Relaxed surfaces of Ag2GeTe2S (Cmc21)

Miller indices refer to the conventional cell with roughly a = 13.3 Å, b = 7.5 Å, c = 7.0 Å. A slab's termination, or an adsorbate's site, needn't be the most stable one. Unless it was free, the lattice is the bulk crystal's, which may come from another functional.

A (100) slab with C added as an adsorbate (8 Ag, 1 C, 4 Ge, 4 S and 8 Te atoms), relaxed in RPBE with the first 16 atoms held:
25
Lattice="7.0523 0 0 0 7.5864 0 0 0 25.5146" pbc="T T F"
Te 0.713 1.521 5.905
Te 4.239 6.065 5.905
Ag 3.305 0.97 6.77
Ag 6.831 6.617 6.77
Ge 0.069 2.691 8.119
Ge 3.595 4.895 8.119
S 4.61 2.766 8.167
S 1.084 4.821 8.167
Ag 3.573 1.327 10.116
Ag 0.047 6.259 10.116
Te 0.765 1.416 10.296
Te 4.291 6.171 10.296
Te 4.291 2.378 12.719
Te 0.765 5.209 12.719
Ag 0.047 2.466 12.898
Ag 3.573 5.121 12.898
C 1.383 0.885 14.923
Ge 3.378 1.21 14.934
Ge 1.377 6.463 14.976
S 3.729 6.501 15.073
S 0.12 1.867 15.278
Ag 5.679 4.047 17.152
Te 3.993 1.975 17.415
Te 0.46 5.981 17.428
Ag 2.172 3.924 17.504

A (100) slab with C added as an adsorbate (8 Ag, 1 C, 4 Ge, 4 S and 8 Te atoms), relaxed in RPBE with the first 16 atoms held:
25
Lattice="7.0523 0 0 0 7.5864 0 0 0 25.5146" pbc="T T F"
Te 0.713 1.521 5.905
Te 4.239 6.065 5.905
Ag 3.305 0.97 6.77
Ag 6.831 6.617 6.77
Ge 0.069 2.691 8.119
Ge 3.595 4.895 8.119
S 4.61 2.766 8.167
S 1.084 4.821 8.167
Ag 3.573 1.327 10.116
Ag 0.047 6.259 10.116
Te 0.765 1.416 10.296
Te 4.291 6.171 10.296
Te 4.291 2.378 12.719
Te 0.765 5.209 12.719
Ag 0.047 2.466 12.898
Ag 3.573 5.121 12.898
S 4.537 6.631 14.79
S 1.106 1.085 14.868
Ge 3.473 1.137 14.865
Ge 0.076 6.536 14.852
Ag 3.522 4.801 16.264
C 0.393 5.427 16.479
Ag 6.24 3.705 16.582
Te 4.052 2.232 17.189
Te 1.601 6.219 17.888

A (100) slab (8 Ag, 4 Ge, 4 S and 8 Te atoms), relaxed in RPBE with the first 16 atoms held:
24
Lattice="7.0523 0 0 0 7.5864 0 0 0 25.5146" pbc="T T F"
Te 0.713 1.521 5.905
Te 4.239 6.065 5.905
Ag 3.305 0.97 6.77
Ag 6.831 6.617 6.77
Ge 0.069 2.691 8.119
Ge 3.595 4.895 8.119
S 4.61 2.766 8.167
S 1.084 4.821 8.167
Ag 3.573 1.327 10.116
Ag 0.047 6.259 10.116
Te 0.765 1.416 10.296
Te 4.291 6.171 10.296
Te 4.291 2.378 12.719
Te 0.765 5.209 12.719
Ag 0.047 2.466 12.898
Ag 3.573 5.121 12.898
S 1.045 1.236 14.891
Ge 3.365 1.284 14.897
Ge 1.282 6.506 14.943
S 3.614 6.567 15.04
Ag 5.788 3.953 17.03
Te 4.049 1.959 17.365
Te 0.472 5.945 17.398
Ag 2.232 3.923 17.5

A (100) slab (12 Ag, 6 Ge, 6 S and 12 Te atoms), relaxed in r2SCAN+rVV10 with the first 12 atoms held:
36
Lattice="6.824 0 0 0 7.3516 0 0 0 31.7822" pbc="T T F"
Te 4.099 2.255 13.751
Te 0.687 5.096 13.751
Ag 6.82 2.441 14.075
Ag 3.408 4.91 14.075
S 1.008 1.017 15.891
Ge 3.424 1.066 15.891
Ge 0.012 6.285 15.891
S 4.42 6.334 15.891
Ag 6.82 2.441 17.708
Ag 3.408 4.91 17.708
Te 4.099 2.255 18.031
Te 0.687 5.096 18.031
Te 0.651 1.514 7.14
Te 4.063 5.837 7.14
Ag 3.129 0.866 8.129
Ag 6.541 6.485 8.129
Ge 0.02 2.613 9.322
Ge 3.432 4.738 9.322
S 4.427 2.66 9.373
S 1.015 4.692 9.373
Ag 3.412 1.231 11.191
Ag 0 6.121 11.191
Te 0.686 1.424 11.479
Te 4.098 5.928 11.479
Te 0.686 1.424 20.303
Te 4.098 5.928 20.303
Ag 3.412 1.231 20.591
Ag 0 6.121 20.591
S 4.427 2.66 22.409
S 1.015 4.692 22.409
Ge 0.02 2.613 22.46
Ge 3.432 4.738 22.46
Ag 3.129 0.866 23.653
Ag 6.541 6.485 23.653
Te 0.651 1.514 24.642
Te 4.063 5.837 24.642

A (201) slab (20 Ag, 10 Ge, 10 S and 20 Te atoms), relaxed in r2SCAN+rVV10 with the first 14 atoms held:
60
Lattice="7.3516 0 0 3.6758 9.4596 0 0 0 37.6777" pbc="T T F"
Te 5.096 5.523 16.3
Ge 1.066 2.067 16.652
S 6.334 1.348 17.342
Ag 6.117 7.819 17.693
Te 8.772 7.096 17.938
Ag 4.91 3.336 17.951
Te 2.255 3.062 18.663
Ge 9.961 9.065 19.015
S 4.693 8.347 19.705
Ag 8.586 5.357 20.056
Ag 2.441 0.875 20.314
Te 5.931 4.635 20.301
Te 5.096 0.601 21.026
Ge 4.742 6.604 21.378
Te 6.187 4.157 8.109
Ge 5.477 1.686 8.306
Te 5.089 7.865 8.431
S 3.227 1.958 8.61
Ag 8.677 3.622 9.052
Ag 10.33 9.253 9.544
Ge 2.61 0.14 9.825
Ag 5.232 5.799 10.303
Ag 6.412 2.976 10.694
Te 2.481 5.292 10.861
S 8.208 9.054 10.941
Te 1.007 1.067 11.61
Ge 8.424 7.067 12.061
S 6.32 6.3 12.557
Ag 2.32 3.317 12.808
Te 5.025 2.637 13.079
Ag 4.928 8.317 13.368
Te 9.663 7.863 14.118
Ge 6.23 4.566 14.265
S 8.298 3.763 14.899
Ag 5.071 0.811 15.197
Te 2.387 0.157 15.581
Ag 2.409 5.619 15.71
S 2.661 5.89 22.03
Ag 6.143 2.893 22.421
Te 1.461 2.22 22.655
Ag 8.533 7.854 22.655
Te 5.964 7.381 23.474
Ge 2.654 4.185 23.753
S 4.752 3.52 24.413
Ag 1.375 0.298 24.63
Te 9.705 9.198 24.858
Ag 6.1 5.461 25.578
Te 8.899 5.325 25.745
Ge 4.834 1.676 25.971
S 2.732 1.007 26.643
Ag 9.966 7.661 27.116
Ag 1.808 3.264 27.462
Te 6.235 2.813 27.775
Te 5.1 6.745 27.839
Ge 6.526 8.849 28.408
Ag 4.159 4.011 29.001
Ag 6.514 0.429 29.113
S 8.473 8.137 29.091
Te 1.836 3.399 30.214
Te 1.591 0.634 30.398

A (112) slab (16 Ag, 8 Ge, 8 S and 16 Te atoms), relaxed in r2SCAN+rVV10 with the first 18 atoms held:
48
Lattice="7.5119 0 0 -0.3172 14.5254 0 0 0 26.1751" pbc="T T F"
S 1.301 2.52 11.071
Ag 2.188 0.164 11.179
Ag 1.409 7.095 11.355
Te 6.159 7.755 11.787
Te 4.951 0.154 11.967
Ag 4.578 5.526 12.191
Ge 5.918 12.522 12.35
Te 0.854 12.83 12.951
Ge 1.277 3.618 13.224
S 2.296 5.69 13.25
Ag 2.617 10.599 13.356
Te 6.341 3.944 13.815
S 4.898 11.386 14.083
Ag 5.786 9.029 14.191
Ag 5.324 1.435 14.367
Te 2.561 2.095 14.799
Te 1.036 9.019 14.979
Ag 0.663 14.391 15.203
Te 2.377 12.42 7.696
Te 6.633 0.529 7.778
S 2.884 1.714 8.029
S 5.21 8.643 8.106
Ge 1.494 0.005 8.37
Ag 3.224 7.261 8.644
Te 1.153 5.612 8.685
Ag 4.819 13.02 8.79
Ag 5.925 6.37 8.937
Ge 2.473 3.504 9.37
Te 4.914 4.03 9.898
Ge 5.013 9.379 10.185
Ag 1.461 12.127 10.224
Ag 6.469 1.735 10.272
S 6.095 11.422 10.306
Te 2.502 9.59 10.776
Ge 2.197 6.755 15.513
Te 4.744 6.897 15.835
S 6.228 0.086 16.144
Ge 4.684 12.558 16.397
Ag 6.535 4.623 16.498
Ag 1.04 11.158 16.743
Ag 5.073 9.202 17.028
S 1.234 5.64 17.121
Ag 2.25 3.344 17.24
Te 2.417 13.455 17.254
Ge 6.466 1.534 17.881
Te 6.111 11.344 18.13
Te 4.885 3.371 18.362
Te 1.163 1.295 18.943

A (113) slab (20 Ag, 10 Ge, 10 S and 20 Te atoms), relaxed in r2SCAN+rVV10 with the first 24 atoms held:
60
Lattice="7.5119 0 0 3.2802 20.4086 0 0 0 24.9714" pbc="T T F"
Te 4.769 4.118 10.433
Ag 6.532 1.851 10.505
Ag 8.175 11.372 10.747
Te 2.244 13.636 10.677
Ag 2.188 0.176 11.099
S 1.301 2.522 11.34
Ge 4.874 9.332 11.487
S 5.894 11.377 11.819
Te 4.951 0.049 11.877
Ge 9.515 18.268 11.937
Te 2.426 9.567 12.12
Ag 1.409 7.005 12.296
Ag 6.215 16.217 12.648
Te 4.451 18.484 12.577
Te 6.159 7.593 12.821
Ag 4.578 5.33 12.891
Ag 9.383 14.542 13.243
S 8.496 16.889 13.484
Ge 1.277 3.29 13.631
S 2.296 5.335 13.963
Te 4.633 14.416 14.021
Ge 5.918 12.226 14.081
Te 6.341 3.525 14.264
Ag 5.324 0.963 14.44
Te 3.938 11.91 7.287
Te 6.274 1.383 7.682
S 2.503 2.677 7.893
Te 8.308 10.791 7.888
Ge 1.157 0.947 8.084
Ge 5.799 10.587 8.247
Te 5.669 19.214 8.403
Ag 8.374 19.687 8.949
Ge 8.564 15.309 8.993
S 4.888 8.713 9.274
Ag 2.136 8.882 9.312
Te 1.185 6.203 9.501
Ag 4.413 17.094 9.708
Ge 2.322 3.925 9.796
Ag 4.725 12.592 9.835
S 9.394 17.439 9.799
Ag 5.993 6.463 9.861
Te 6.149 15.078 10.096
Te 8.44 12.229 14.507
Te 2.557 1.402 14.883
Ag 2.846 9.958 14.887
Ag 4.603 19.27 15.244
Ag 5.783 8.523 15.42
S 4.981 10.91 15.554
Ge 8.722 17.903 15.772
S 9.768 19.804 15.889
Ag 4.94 16.262 15.951
Ag 8.803 14.293 16.073
Te 8.501 8.526 16.225
Ge 2.219 6.295 16.316
Ag 6.536 5.023 16.499
Ag 1.884 3.031 16.792
Te 6.459 18.213 16.935
Te 4.589 6.756 17.159
Te 9.998 16.271 17.289
S 1.155 5.042 17.793

A (111) slab (12 Ag, 6 Ge, 6 S and 12 Te atoms), relaxed in r2SCAN+rVV10 with the first 12 atoms held:
36
Lattice="7.5119 0 0 3.5974 9.3633 0 0 0 27.6506" pbc="T T F"
Ag 2.188 0.126 11.873
S 9.808 6.024 12.056
Te 4.951 0.37 12.622
Ge 8.789 4.054 12.698
Te 6.341 4.553 13.153
Ge 9.832 7.814 13.679
Te 4.769 8.299 14.148
Ag 5.324 2.355 14.482
Te 2.561 3.118 14.679
Ag 6.532 6.316 15.249
S 8.813 7.296 15.685
Ag 0.98 1.138 15.778
S 2.068 1.199 7.535
Te 8.798 4.888 7.733
Te 9.626 8.917 8.181
Ge 4.531 9.07 8.686
Ag 6.385 4.638 8.847
Ge 2.268 2.912 8.998
Ag 9.264 6.672 9.75
Te 6.109 7.508 9.832
Te 4.593 3.042 10.019
Ag 6.694 0.892 10.493
S 1.179 2.351 10.963
Ag 4.626 5.612 11.11
S 6.16 1.625 16.695
Ag 1.95 5.004 16.678
Te 4.876 5.093 17.049
Ge 8.703 9.092 17.413
Te 6.166 9.132 17.756
Ge 6.015 3.321 18.502
Ag 4.237 7.123 18.64
Te 8.517 3.721 18.972
Ag 3.089 1.928 19.197
Ag 8.997 6.271 19.313
Te 9.879 8.726 19.685
S 5.023 2.808 20.314

A (130) slab (20 Ag, 10 Ge, 10 S and 20 Te atoms), relaxed in r2SCAN+rVV10 with the first 24 atoms held:
60
Lattice="6.824 0 0 0 19.9941 0 0 0 26.8529" pbc="T T F"
Te 4.099 4.751 11.219
Ag 6.82 5.103 11.343
Ag 3.408 18.436 11.361
Te 0.687 18.152 11.603
S 1.008 13.742 12.018
Ge 3.424 13.751 12.066
Ge 0.012 0.48 12.378
S 4.42 0.489 12.427
Te 4.099 16.073 12.841
Ag 3.408 9.128 13.102
Ag 6.82 15.789 13.083
Te 0.687 9.48 13.225
Te 4.099 11.866 13.628
Ag 3.408 5.557 13.769
Ag 6.82 12.218 13.751
Te 0.687 5.273 14.012
S 1.008 0.863 14.426
Ge 3.424 0.872 14.475
Ge 0.012 7.595 14.787
S 4.42 7.604 14.835
Te 4.099 3.194 15.25
Ag 6.82 2.91 15.492
Ag 3.408 16.243 15.51
Te 0.687 16.595 15.634
S 0.905 19.457 7.061
Te 3.993 1.937 7.877
Ge 2.858 19.72 7.885
Te 0.406 15.247 8.251
Ag 6.431 0.921 8.658
Te 4.199 17.764 8.746
Te 0.441 11.191 8.838
Ag 0.151 17.956 8.944
Ag 3.003 15.32 9.016
S 0.95 6.698 9.621
Ag 2.939 11.036 9.851
Ge 6.757 13.424 9.945
S 4.252 13.332 9.993
Ge 2.947 6.784 10.354
Te 4.387 8.841 10.448
Ag 0.456 9.033 10.532
Ag 3.4 1.997 10.611
Te 0.652 2.348 10.779
Te 4.064 18.998 16.074
Ag 6.812 19.348 16.242
Ag 3.868 12.313 16.321
Te 0.975 12.505 16.405
Ge 6.359 14.562 16.499
Ge 3.345 7.921 16.908
S 0.84 8.014 16.859
Ag 6.351 10.31 17.001
S 4.362 14.647 17.232
Ag 6.415 6.025 17.837
Ag 3.563 3.389 17.909
Te 3.853 10.155 18.015
Te 0.787 3.582 18.107
Ag 3.019 0.43 18.195
Te 3.818 6.098 18.602
Ge 6.27 1.626 18.968
Te 0.581 19.409 18.976
S 4.317 1.889 19.792

A (101) slab (16 Ag, 8 Ge, 8 S and 16 Te atoms), relaxed in r2SCAN+rVV10 with the first 18 atoms held:
48
Lattice="7.3516 0 0 0 14.7728 0 0 0 26.0413" pbc="T T F"
Ag 6.117 1.613 11.441
Ag 4.91 8.999 11.441
S 6.334 6.921 11.499
S 4.693 14.307 11.499
Te 1.42 1.581 12.203
Te 2.255 8.967 12.203
Ag 2.441 4.201 12.789
Ag 1.234 11.587 12.789
Te 5.096 3.595 13.252
Te 5.931 10.981 13.252
Ge 6.285 5.805 13.642
Ge 4.742 13.191 13.642
Ag 1.234 0.037 14.467
S 1.017 5.345 14.526
Ag 2.441 7.423 14.467
S 2.659 12.731 14.526
Te 5.931 0.005 15.229
Te 5.096 7.391 15.229
Te 4.87 6.997 6.837
Te 6.157 14.384 6.837
Ge 5.013 1.252 8.245
Ge 6.014 8.638 8.245
S 2.792 0.965 8.57
S 0.884 8.352 8.57
Te 5.9 3.401 9.129
Te 5.127 10.788 9.129
Ag 1.234 2.893 9.268
Ag 2.442 10.28 9.268
Ag 4.78 6.565 9.526
Ag 6.248 13.951 9.526
Te 2.456 5.222 10.217
Te 1.22 12.608 10.217
Ge 1.083 7.338 10.637
Ge 2.593 14.725 10.637
Ag 5.241 2.716 15.842
Ag 5.786 10.102 15.842
Te 2.49 2.188 15.963
Te 1.185 9.574 15.963
Ge 1.087 4.18 16.773
Ge 2.589 11.566 16.773
Ag 4.803 5.43 17.105
Ag 6.225 12.817 17.105
Ag 1.525 0.266 17.441
Ag 2.151 7.652 17.441
S 6.514 3.697 17.665
S 4.513 11.083 17.665
Te 2.501 5.337 18.589
Te 1.175 12.723 18.589
